Relaxed structures from a DFT study of the aqueous oxidation of the Ge-Si bond of Ge(SiH3)2(OH)-SiH3 (a cluster model of SiGe) by HO2⁻; 3 further explicit waters, multistep oxidation

They can include metastable forms and fragments. Learned potentials proposed many of the starting structures.

The reactants' complex (1 Ge, 17 H, 6 O and 3 Si atoms, charge -1, singlet), relaxed in B3LYP-D4 in a continuum of water:
27
pbc="F F F"
O 0.621 0.806 -0.041
Ge -0.392 -0.191 1.055
Si -2.318 1.086 1.726
Si 0.915 -0.768 2.993
Si -1.066 -2.206 -0.078
O -0.672 2.203 -1.718
O -1.654 1.258 -2.208
O 2.655 1.971 1.133
O -0.098 -0.378 -3.7
O 1.88 -0.514 -1.873
H -0.155 1.648 -1.007
H -3.057 0.379 2.807
H -1.894 2.415 2.246
H -3.255 1.308 0.594
H 0.211 -1.799 3.804
H 1.159 0.413 3.864
H 2.234 -1.322 2.583
H -1.919 -3.034 0.819
H 0.119 -3.019 -0.467
H -1.843 -1.902 -1.308
H -1.118 0.677 -2.813
H 1.871 1.519 0.683
H 3.362 1.31 1.117
H 0.269 0.05 -4.488
H 0.672 -0.479 -3.076
H 2.068 -1.403 -1.537
H 1.406 -0.026 -1.11

The products' complex (1 Ge, 17 H, 6 O and 3 Si atoms, charge -1, singlet), relaxed in B3LYP-D4 in a continuum of water:
27
pbc="F F F"
O -1.228 -0.531 0.188
Ge -0.034 -0.976 1.486
Si -1.086 -2.701 2.777
Si 0.758 1.047 2.529
Si -0.311 2.843 -1.098
O -0.091 1.263 -1.34
O 2.274 0.133 -1.101
O -1.433 -2.205 -2.027
O -0.547 -0.027 -3.589
O 1.359 -1.794 0.643
H -0.839 0.2 -0.394
H -1.482 -3.812 1.875
H -0.139 -3.204 3.803
H -2.291 -2.15 3.447
H -0.393 1.821 3.056
H 1.664 0.694 3.653
H 1.5 1.873 1.544
H -1.063 3.125 0.164
H -1.083 3.492 -2.203
H 0.979 3.593 -0.991
H 2.855 0.755 -0.639
H -1.393 -1.718 -1.173
H -1.119 -1.532 -2.671
H 0.317 -0.165 -4.006
H -0.354 0.512 -2.762
H 1.784 -1.152 0.021
H 1.393 0.614 -1.188

An intermediate (1 Ge, 17 H, 6 O and 3 Si atoms, charge -1, singlet), relaxed in B3LYP-D4 in a continuum of water:
27
pbc="F F F"
O -1.229 0.262 0
Ge 0.361 -0.458 0.701
Si -0.403 -1.655 2.64
Si 1.676 1.422 1.423
Si 1.465 -1.83 -0.947
O 0.409 -1.067 -2.348
O -1.026 -1.292 -2.218
O 0.811 1.528 -2.834
O -3.52 -0.012 1.418
O -0.684 2.766 -0.947
H -0.124 2.391 -1.677
H -0.951 -0.747 3.683
H 0.734 -2.408 3.236
H -1.462 -2.632 2.271
H 0.869 2.379 2.227
H 2.797 0.934 2.271
H 2.259 2.153 0.268
H 0.866 -3.175 -1.21
H 2.572 -1.292 -1.808
H 2.425 -2.331 0.176
H -1.264 -0.691 -1.464
H 1.759 1.676 -2.696
H 0.673 0.554 -2.649
H -3.782 -0.935 1.289
H -2.687 0.087 0.888
H -1.441 3.176 -1.392
H -1.104 1.196 -0.304

An intermediate (1 Ge, 17 H, 6 O and 3 Si atoms, charge -1, singlet), relaxed in B3LYP-D4 in a continuum of water:
27
pbc="F F F"
O -1.135 0.415 -0.242
Ge 0.692 1.162 -0.511
Si 0.688 0.936 -2.954
Si -0.038 3.503 -0.611
Si 1.079 -3.165 -0.386
O -0.293 -2.618 0.439
O -1.243 -2.142 -0.556
O -1.805 0.873 2.317
O -0.392 -1.413 2.99
O 2.144 -0.422 2.253
H -1.792 0.797 -0.843
H 1.79 1.732 -3.579
H -0.568 1.364 -3.65
H 0.915 -0.472 -3.409
H -1.262 3.773 -1.433
H 1.03 4.393 -1.167
H -0.353 4.07 0.739
H 0.696 -4.262 -1.303
H 1.943 -3.649 0.712
H 1.704 -2.058 -1.138
H -2.765 0.785 2.409
H -1.197 -1.126 -0.428
H -1.622 0.738 1.346
H -0.936 -0.603 2.841
H -0.452 -1.893 2.139
H 1.881 0.057 1.436
H 1.288 -0.775 2.589
